Relaxed surfaces of PBa2 (P63/mmc)

Miller indices refer to the conventional cell with roughly a = 4.4 Å, c = 15.9 Å. A slab's termination, or an adsorbate's site, needn't be the most stable one. Unless it was free, the lattice is the bulk crystal's, which may come from another functional.

A (0001) slab (4 Ba and 2 P atoms), relaxed in r2SCAN+rVV10:
6
Lattice="4.5099 0 0 -2.2549 3.9057 0 0 0 27.6245" pbc="T T F"
Ba 0 2.604 7.956
P 0 0 9.688
Ba 0 2.604 11.551
Ba 2.255 1.302 16.074
P 0 0 17.937
Ba 2.255 1.302 19.669
